Relaxed surfaces of Al4C3 (R-3m)

Miller indices refer to the conventional cell with roughly a = 3.3 Å, c = 25.0 Å. A slab's termination, or an adsorbate's site, needn't be the most stable one. Unless it was free, the lattice is the bulk crystal's, which may come from another functional.

A (11-20) slab (28 Al and 21 C atoms), relaxed in r2SCAN:
49
Lattice="5.7714 0 0 1.9238 8.3107 0 0 0 23.9163" pbc="T T F"
C 1.881 2.922 6.85
Al 5.763 3.399 6.943
Al 1.932 4.912 6.943
C 5.814 5.389 6.85
Al 1.64 1.046 7.122
Al 6.055 7.265 7.122
C 0 0 7.227
C 2.886 0 8.621
Al 4.812 1.012 8.632
C 4.79 2.94 8.561
Al 2.868 3.212 8.584
Al 4.827 5.098 8.584
C 2.905 5.371 8.561
Al 2.883 7.299 8.632
C 0 0 10.349
Al 1.902 0.973 10.309
C 1.917 2.899 10.275
Al 5.76 3.263 10.269
Al 1.935 5.048 10.269
C 5.778 5.412 10.275
Al 5.793 7.338 10.309
C 2.886 0 11.958
Al 4.839 0.988 11.958
C 4.81 2.915 11.958
Al 2.88 3.237 11.958
Al 4.816 5.074 11.958
C 2.885 5.395 11.958
Al 2.857 7.322 11.958
C 0 0 13.568
Al 1.902 0.973 13.608
C 1.917 2.899 13.642
Al 5.76 3.263 13.647
Al 1.935 5.048 13.647
C 5.778 5.412 13.642
Al 5.793 7.338 13.608
C 2.886 0 15.296
Al 4.812 1.012 15.285
Al 2.868 3.212 15.333
Al 4.827 5.098 15.333
Al 2.883 7.299 15.285
C 4.79 2.94 15.355
C 2.905 5.371 15.355
C 0 0 16.69
Al 1.64 1.046 16.794
Al 6.055 7.265 16.794
Al 5.763 3.399 16.973
Al 1.932 4.912 16.973
C 1.881 2.922 17.066
C 5.814 5.389 17.066

A (11-20) slab (44 Al and 33 C atoms), relaxed in r2SCAN with the first 21 atoms held:
77
Lattice="5.7714 0 0 1.9238 8.3107 0 0 0 30.5806" pbc="T T F"
C 0 0 13.624
Al 1.924 0.993 13.624
C 1.924 2.906 13.624
Al 5.771 3.243 13.624
Al 1.924 5.068 13.624
C 5.771 5.405 13.624
Al 5.771 7.317 13.624
C 2.886 0 15.29
Al 4.809 0.993 15.29
C 4.809 2.906 15.29
Al 2.886 3.243 15.29
Al 4.809 5.068 15.29
C 2.886 5.405 15.29
Al 2.886 7.317 15.29
C 0 0 16.956
Al 1.924 0.993 16.956
C 1.924 2.906 16.956
Al 5.771 3.243 16.956
Al 1.924 5.068 16.956
C 5.771 5.405 16.956
Al 5.771 7.317 16.956
C 1.88 2.921 6.842
C 5.815 5.39 6.842
Al 5.762 3.4 6.932
Al 1.933 4.911 6.932
Al 1.638 1.047 7.132
Al 6.057 7.263 7.132
C 0 0 7.247
C 4.789 2.941 8.549
C 2.906 5.37 8.549
C 2.886 0 8.63
Al 4.806 1.015 8.639
Al 2.868 3.214 8.575
Al 4.827 5.097 8.575
Al 2.889 7.296 8.639
Al 1.901 0.975 10.318
C 1.918 2.899 10.264
Al 5.761 3.26 10.256
Al 1.934 5.051 10.256
C 5.777 5.412 10.264
Al 5.794 7.336 10.318
C 0 0 10.38
C 4.811 2.913 11.936
Al 2.881 3.244 11.946
Al 4.814 5.067 11.946
C 2.884 5.398 11.936
C 2.886 0 11.974
Al 4.825 0.991 11.972
Al 2.87 7.319 11.972
C 2.886 0 18.607
Al 4.825 0.991 18.608
C 4.811 2.913 18.645
Al 2.881 3.244 18.635
Al 4.814 5.067 18.635
C 2.884 5.398 18.645
Al 2.87 7.319 18.608
C 0 0 20.201
Al 1.901 0.975 20.263
C 1.918 2.899 20.317
Al 5.761 3.26 20.325
Al 1.934 5.051 20.325
C 5.777 5.412 20.317
Al 5.794 7.336 20.263
Al 4.806 1.015 21.941
Al 2.889 7.296 21.941
C 2.886 0 21.951
C 4.789 2.941 22.032
Al 2.868 3.214 22.005
Al 4.827 5.097 22.005
C 2.906 5.37 22.032
C 0 0 23.334
Al 1.638 1.047 23.448
Al 6.057 7.263 23.448
Al 5.762 3.4 23.648
Al 1.933 4.911 23.648
C 1.88 2.921 23.738
C 5.815 5.39 23.738
